Relaxed structures: Ti6P2O

In Ti6P2O, every P atom was replaced by Sb or Bi. Each began in the structure of Ti6P2O, and the atoms and the lattice relaxed within its symmetry.

Ti6P2O (C2/m), relaxed in HSE06:
{"group": "C2/m", "cell": {"a": 9.806, "b": 3.265, "c": 7.626, "beta": 91.14}, "sites": [["O", "2a", 0, 0, 0], ["P", "4i", 0.2499, 0, 0.2507], ["Ti", "4i", 0.0559, 0, 0.7411], ["Ti", "4i", 0.1383, 0.5, 0.0471], ["Ti", "4i", 0.1399, 0.5, 0.4437]]}

Ti6Sb2O (C2/m), relaxed in PBEsol:
{"group": "C2/m", "cell": {"a": 10.491, "b": 3.352, "c": 8.193, "beta": 90.59}, "sites": [["O", "2a", 0, 0, 0], ["Sb", "4i", 0.2479, 0, 0.2485], ["Ti", "4i", 0.0363, 0, 0.7409], ["Ti", "4i", 0.119, 0.5, 0.0328], ["Ti", "4i", 0.1251, 0.5, 0.455]]}

Ti6Sb2O (C2/m), relaxed in HSE06:
{"group": "C2/m", "cell": {"a": 10.429, "b": 3.419, "c": 8.172, "beta": 90.33}, "sites": [["O", "2a", 0, 0, 0], ["Sb", "4i", 0.2445, 0, 0.248], ["Ti", "4i", 0.0414, 0, 0.7377], ["Ti", "4i", 0.1177, 0.5, 0.0313], ["Ti", "4i", 0.1271, 0.5, 0.4562]]}

Ti6Bi2O (C2/m), relaxed in PBEsol:
{"group": "C2/m", "cell": {"a": 11.175, "b": 3.366, "c": 8.08, "beta": 90.25}, "sites": [["Bi", "4i", 0.2479, 0.5, 0.7537], ["O", "2a", 0, 0, 0], ["Ti", "4i", 0.029, 0, 0.7336], ["Ti", "4i", 0.1085, 0.5, 0.0375], ["Ti", "4i", 0.1167, 0.5, 0.4554]]}

Ti6Bi2O (C2/m), relaxed in HSE06:
{"group": "C2/m", "cell": {"a": 10.858, "b": 3.494, "c": 8.14, "beta": 91.35}, "sites": [["Bi", "4i", 0.2492, 0, 0.7579], ["O", "2a", 0, 0, 0], ["Ti", "4i", 0.0345, 0, 0.2779], ["Ti", "4i", 0.1029, 0.5, 0.9588], ["Ti", "4i", 0.1237, 0.5, 0.5408]]}
